Relaxed structures: P63/mmc Mo2GaC(0001) on Ibam SiS2(100)

13 cells of Mo2GaC(0001) on 2 of SiS2(100), with [2-750] along [01-1]; the film is strained by +0.6% and −0.2% in the plane and −0.2% along its normal. The learned potential PET-MAD placed the film on the substrate, for up to three pairs of terminations. DFT then relaxed up to 6 Å on each side of the interface, with the rest of the substrate held and the rest of the film rigid, and the same atoms of each slab alone.

The interface (26 C, 26 Ga, 52 Mo, 56 S and 28 Si atoms), relaxed in r2SCAN+rVV10:
188
Lattice="5.5245 9.4937 0 -5.5245 9.4937 0 0 0 46.08" pbc="T T F"
S 0.016 1.127 7.017
S -2.745 8.351 7.008
S 2.779 8.351 7.008
S 0.016 10.62 7.017
Si -4.126 9.482 8.175
Si -1.364 9.481 8.176
Si 1.398 9.482 8.175
Si 4.161 9.481 8.176
S 0.018 8.331 9.322
S -2.745 10.623 9.33
S 2.78 10.623 9.33
S 0.018 17.824 9.322
S 0.009 3.622 9.872
S -2.753 5.869 9.879
S 2.771 5.869 9.879
S 0.009 13.116 9.872
Si -1.373 4.742 11.048
Si 1.39 4.743 11.049
Si -1.373 14.235 11.048
Si 1.39 14.236 11.049
S 0.009 5.869 12.218
S -2.753 13.1 12.209
S 2.772 13.1 12.209
S 0.009 15.363 12.218
S 0 1.128 12.677
S -2.762 8.365 12.677
S 2.762 8.365 12.677
S 0 10.622 12.677
Si -4.143 9.494 13.844
Si -1.381 9.494 13.844
Si 1.381 9.494 13.844
Si 4.143 9.494 13.844
S 0 8.365 15.012
S -2.762 10.622 15.012
S 2.762 10.622 15.012
S 0 17.859 15.012
S 0 3.619 15.467
S -2.762 5.875 15.467
S 2.762 5.875 15.467
S 0 13.112 15.467
Si -1.381 4.747 16.634
Si 1.381 4.747 16.634
Si -1.381 14.24 16.634
Si 1.381 14.241 16.634
S 0 5.875 17.802
S -2.762 13.112 17.802
S 2.762 13.112 17.802
S 0 15.369 17.802
S 0 1.128 18.257
S -2.762 8.365 18.257
S 2.762 8.365 18.257
S 0 10.622 18.257
Si -4.143 9.494 19.424
Si -1.381 9.494 19.424
Si 1.381 9.494 19.424
Si 4.143 9.494 19.424
S 0 8.365 20.591
S -2.762 10.622 20.591
S 2.762 10.622 20.591
S 0 17.859 20.591
S -0.011 3.696 20.936
S -2.838 5.909 21.007
S 2.82 5.946 21.065
S -0.032 13.024 21.079
Si -1.395 4.804 22.124
Si 1.357 4.816 22.129
Si -1.401 14.201 22.227
Si 1.379 14.19 22.184
S -0.027 5.956 23.278
S -2.872 13.115 23.317
S 2.821 13.114 23.314
S 0.016 15.265 23.411
S -4.875 9.191 24.425
S -1.681 9.892 24.458
S 1.574 10.009 24.465
S 3.404 7.05 25.495
Si -3.346 9.911 25.797
Si -0.058 10.139 25.894
Si 2.59 8.996 26.07
Si -0.394 17.857 26.107
S -0.071 7.535 26.345
S -1.264 13.019 26.317
S -3.129 6.734 26.366
S 3.766 11.722 26.351
Mo -1.782 8.051 28.025
Mo 4.078 9.779 27.962
Mo -0.834 11.258 28.031
Mo 3.374 6.865 28.099
Mo 1.114 8.89 28.064
Mo -3.86 10.404 28.138
Mo -2.861 13.298 28.109
Mo 0.836 16.977 28.094
Mo -0.557 3.075 28.185
Mo 0.343 6.116 28.218
Mo 2.181 11.898 28.201
Mo -0.117 14.005 28.179
Mo -2.651 5.4 28.265
C 0.844 4.32 29.092
C -0.033 1.416 29.258
C 1.679 7.258 29.294
C 4.594 8.008 29.263
C -3.484 8.721 29.266
C -0.51 9.449 29.254
C 2.482 10.214 29.288
C -2.566 11.635 29.252
C 0.38 12.366 29.306
C 3.356 13.113 29.348
C -1.739 14.585 29.271
C 1.197 15.284 29.34
C -1.328 6.548 29.379
Mo 1.234 2.664 30.419
Mo 2.088 5.534 30.391
Mo 2.93 8.534 30.417
Mo -5.163 9.198 30.421
Mo -2.137 9.911 30.386
Mo 0.774 10.643 30.428
Mo -0.465 15.83 30.429
Mo -0.853 4.808 30.456
Mo -3.031 7.054 30.534
Mo -0.045 7.764 30.5
Mo 3.808 11.383 30.507
Mo -1.35 12.865 30.508
Mo 1.619 13.586 30.486
Ga -0.474 3.119 32.544
Ga -2.599 5.31 32.544
Ga 0.376 6.04 32.544
Ga 3.351 6.771 32.544
Ga -1.749 8.231 32.544
Ga 1.226 8.962 32.544
Ga 4.201 9.692 32.544
Ga -3.874 10.422 32.544
Ga -0.899 11.152 32.544
Ga 2.076 11.883 32.544
Ga -3.024 13.343 32.544
Ga -0.049 14.074 32.544
Ga 0.801 16.995 32.544
Mo 1.223 2.638 34.636
Mo -0.902 4.829 34.636
Mo 2.073 5.559 34.636
Mo -3.027 7.02 34.636
Mo -0.052 7.75 34.636
Mo 2.923 8.48 34.636
Mo -5.151 9.211 34.636
Mo -2.176 9.941 34.636
Mo 0.798 10.671 34.636
Mo 3.773 11.402 34.636
Mo -1.327 12.862 34.636
Mo 1.648 13.592 34.636
Mo -0.477 15.783 34.636
C -0.056 1.424 35.815
C 0.794 4.345 35.815
C -1.331 6.536 35.815
C 1.644 7.266 35.815
C 4.619 7.996 35.815
C -3.455 8.727 35.815
C -0.481 9.457 35.815
C 2.494 10.187 35.815
C -2.606 11.648 35.815
C 0.369 12.378 35.815
C 3.344 13.108 35.815
C -1.756 14.569 35.815
C 1.219 15.299 35.815
Mo -0.479 3.131 36.974
Mo -2.604 5.322 36.974
Mo 0.371 6.052 36.974
Mo 3.345 6.782 36.974
Mo -1.754 8.243 36.974
Mo 1.221 8.973 36.974
Mo 4.195 9.703 36.974
Mo -3.879 10.433 36.974
Mo -0.904 11.164 36.974
Mo 2.071 11.894 36.974
Mo -3.029 13.355 36.974
Mo -0.054 14.085 36.974
Mo 0.796 17.006 36.974
Ga 1.217 2.643 39.058
Ga -0.908 4.834 39.058
Ga 2.067 5.565 39.058
Ga -3.033 7.025 39.058
Ga -0.058 7.755 39.058
Ga 2.916 8.486 39.058
Ga -5.158 9.216 39.058
Ga -2.183 9.946 39.058
Ga 0.792 10.677 39.058
Ga 3.766 11.407 39.058
Ga -1.333 12.867 39.058
Ga 1.642 13.598 39.058
Ga -0.483 15.789 39.058

The strained slab of P63/mmc Mo2GaC(0001) alone (26 C, 26 Ga and 52 Mo atoms), relaxed in r2SCAN+rVV10:
104
Lattice="5.5245 9.4937 0 -5.5245 9.4937 0 0 0 24" pbc="T T F"
Mo -0.473 3.13 6.575
Mo -2.598 5.321 6.575
Mo 0.377 6.051 6.575
Mo 3.352 6.781 6.575
Mo -1.748 8.242 6.575
Mo 1.227 8.972 6.575
Mo 4.202 9.703 6.575
Mo -3.873 10.433 6.575
Mo -0.898 11.163 6.575
Mo 2.077 11.893 6.575
Mo -3.023 13.354 6.575
Mo -0.048 14.084 6.575
Mo 0.802 17.005 6.575
C -0.046 1.429 7.667
C 0.804 4.35 7.667
C -1.321 6.541 7.667
C 1.653 7.271 7.667
C 4.628 8.002 7.667
C -3.446 8.732 7.667
C -0.471 9.462 7.667
C 2.503 10.192 7.667
C -2.596 11.653 7.667
C 0.379 12.383 7.667
C 3.353 13.114 7.667
C -1.746 14.574 7.667
C 1.229 15.304 7.667
Mo 1.229 2.65 8.862
Mo -0.896 4.841 8.862
Mo 2.079 5.571 8.862
Mo -3.021 7.032 8.862
Mo -0.046 7.762 8.862
Mo 2.929 8.492 8.862
Mo -5.146 9.222 8.862
Mo -2.171 9.953 8.862
Mo 0.804 10.683 8.862
Mo 3.779 11.413 8.862
Mo -1.321 12.874 8.862
Mo 1.654 13.604 8.862
Mo -0.471 15.795 8.862
Ga -0.468 3.125 10.943
Ga -2.592 5.316 10.943
Ga 0.382 6.046 10.943
Ga 3.357 6.776 10.943
Ga -1.742 8.237 10.943
Ga 1.232 8.967 10.943
Ga 4.207 9.697 10.943
Ga -3.867 10.428 10.943
Ga -0.893 11.158 10.943
Ga 2.082 11.888 10.943
Ga -3.017 13.349 10.943
Ga -0.043 14.079 10.943
Ga 0.807 17 10.943
Mo 1.23 2.644 13.035
Mo -0.895 4.835 13.035
Mo 2.079 5.565 13.035
Mo -3.02 7.025 13.035
Mo -0.045 7.756 13.035
Mo 2.929 8.486 13.035
Mo -5.145 9.216 13.035
Mo -2.17 9.946 13.035
Mo 0.804 10.677 13.035
Mo 3.779 11.407 13.035
Mo -1.32 12.868 13.035
Mo 1.654 13.598 13.035
Mo -0.47 15.789 13.035
C -0.05 1.429 14.213
C 0.8 4.35 14.213
C -1.324 6.541 14.213
C 1.65 7.272 14.213
C 4.625 8.002 14.213
C -3.449 8.732 14.213
C -0.474 9.463 14.213
C 2.5 10.193 14.213
C -2.599 11.653 14.213
C 0.375 12.384 14.213
C 3.35 13.114 14.213
C -1.749 14.574 14.213
C 1.225 15.305 14.213
Mo -0.473 3.136 15.373
Mo -2.598 5.327 15.373
Mo 0.377 6.057 15.373
Mo 3.352 6.787 15.373
Mo -1.748 8.248 15.373
Mo 1.227 8.978 15.373
Mo 4.202 9.709 15.373
Mo -3.873 10.439 15.373
Mo -0.898 11.169 15.373
Mo 2.077 11.899 15.373
Mo -3.023 13.36 15.373
Mo -0.048 14.09 15.373
Mo 0.802 17.012 15.373
Ga 1.223 2.649 17.456
Ga -0.902 4.84 17.456
Ga 2.073 5.57 17.456
Ga -3.027 7.031 17.456
Ga -0.052 7.761 17.456
Ga 2.923 8.491 17.456
Ga -5.152 9.222 17.456
Ga -2.177 9.952 17.456
Ga 0.798 10.682 17.456
Ga 3.773 11.412 17.456
Ga -1.327 12.873 17.456
Ga 1.648 13.603 17.456
Ga -0.477 15.794 17.456
